Relaxed structures from a DFT study of interstitial N at the (113) twin boundary in C54 TiSi2

They can include metastable forms and reference structures, such as a clean host or a free molecule. Learned potentials proposed many of the starting structures, and made any amorphous part.

A slab (NSi96Ti48), relaxed in r2SCAN with the first 20 atoms held:
145
Lattice="9.5151 0 0 3.6002 7.5218 0 0 0 40.75" pbc="T T F"
Si 5.832 3.123 18.405
Si 10.589 3.123 18.405
Si 4.633 6.003 18.535
Si 9.391 6.003 18.535
Ti 3.577 1.875 18.972
Ti 8.335 1.875 18.972
Si 1.158 0.936 19.682
Si 5.915 0.936 19.682
Ti 2.395 4.929 19.682
Ti 7.152 4.929 19.682
Si 4.847 6.037 20.796
Si 9.605 6.037 20.796
Si 2.337 2.722 20.983
Si 7.095 2.722 20.983
Si 7.171 7.128 21.169
Si 11.928 7.128 21.169
Ti 4.743 3.61 21.492
Ti 9.501 3.61 21.492
Ti 1.103 0.764 22.145
Ti 5.861 0.764 22.145
Si 3.622 1.437 6.5
Si 8.377 1.437 6.5
Si 5.987 4.773 6.723
Si 10.744 4.773 6.723
Si 1.206 0.368 7.07
Si 5.964 0.368 7.07
Ti 3.626 3.852 7.303
Ti 8.383 3.852 7.303
Si 5.994 2.651 7.944
Si 10.752 2.651 7.944
Ti 7.216 6.764 7.853
Ti 11.974 6.764 7.853
Si 4.798 5.71 8.592
Si 9.555 5.711 8.592
Si 3.582 1.588 8.893
Si 8.34 1.588 8.893
Si 2.405 4.486 9.41
Si 7.162 4.486 9.41
Ti 1.212 0.486 9.661
Ti 5.97 0.486 9.661
Ti 4.811 3.352 10.214
Ti 9.569 3.352 10.214
Si 7.216 6.82 10.403
Si 11.974 6.82 10.403
Si 2.438 2.229 11.026
Si 7.195 2.229 11.026
Si 4.76 5.723 11.156
Si 9.518 5.723 11.156
Si 4.736 1.111 11.779
Si 9.494 1.111 11.779
Ti 2.406 4.582 11.959
Ti 7.164 4.582 11.959
Ti 5.987 7.486 12.543
Ti 10.745 7.486 12.543
Si 4.802 3.428 12.766
Si 9.56 3.428 12.765
Si 3.64 6.334 13.337
Si 8.398 6.334 13.337
Si 2.361 2.324 13.533
Si 7.118 2.324 13.533
Si 5.945 5.223 14.09
Si 10.703 5.222 14.09
Ti 4.767 1.169 14.316
Ti 9.525 1.169 14.316
Ti 3.588 4.081 14.92
Ti 8.345 4.081 14.92
Si 2.417 0.014 15.095
Si 7.175 0.014 15.095
Si 5.989 2.917 15.717
Si 10.746 2.917 15.717
Si 3.559 6.45 15.858
Si 8.316 6.45 15.858
Si 3.534 1.816 16.439
Si 8.292 1.816 16.439
Ti 5.987 5.264 16.627
Ti 10.744 5.264 16.627
Ti 1.187 0.714 17.243
Ti 5.945 0.714 17.243
Si 3.605 4.074 17.487
Si 8.362 4.074 17.487
Si 7.143 7.067 18.028
Si 11.901 7.067 18.029
Si 2.36 4.874 22.313
Si 7.116 4.874 22.314
Si 3.531 1.902 22.946
Si 8.287 1.904 22.948
Si 4.798 5.929 23.193
Si 9.555 5.928 23.192
Si 5.937 3.078 23.692
Si 10.694 3.08 23.689
Ti 11.906 7.061 23.849
Ti 7.148 7.06 23.851
Ti 3.536 4.169 24.488
Ti 8.293 4.168 24.491
Si 1.133 0.724 24.68
Si 5.892 0.722 24.682
Si 5.934 5.324 25.299
Si 10.692 5.325 25.295
Si 3.587 1.817 25.454
Si 8.347 1.815 25.457
Si 3.601 6.437 26.023
Si 8.362 6.432 26.027
Ti 5.944 2.957 26.242
Ti 10.699 2.958 26.236
Ti 2.353 0.064 26.82
Ti 7.112 0.066 26.826
Si 3.536 4.119 27.02
Si 8.292 4.114 27.029
Si 4.709 1.205 27.612
Si 9.464 1.215 27.622
Si 5.963 5.236 27.778
Si 10.708 5.236 27.773
Si 2.409 2.31 28.372
Si 7.168 2.303 28.395
Ti 3.576 6.384 28.566
Ti 8.339 6.377 28.577
Ti 4.762 3.463 29.145
Ti 9.517 3.465 29.163
Si 5.93 7.514 29.377
Si 10.705 7.502 29.395
Si 2.338 4.617 29.876
Si 7.119 4.598 29.898
Si 4.779 1.082 30.127
Si 9.551 1.086 30.154
Si 4.753 5.737 30.711
Si 9.522 5.746 30.747
Ti 2.412 2.255 30.931
Ti 7.179 2.24 30.971
Ti 7.067 6.91 31.579
Ti 11.859 6.914 31.617
Si 4.816 3.401 31.682
Si 9.593 3.436 31.7
Si 2.576 4.445 32.227
Si 1.059 0.518 32.336
Si 5.764 0.465 32.301
Si 7.173 4.485 32.291
Si 3.798 1.808 33.171
Ti 4.781 5.622 33.236
Si 8.622 1.934 33.267
Ti 9.459 5.624 33.429
Ti 6.163 2.698 33.695
Ti 1.458 2.821 33.746
Si 11.892 5.533 34.211
Si 6.941 5.64 34.411
N 8.509 5.695 34.974
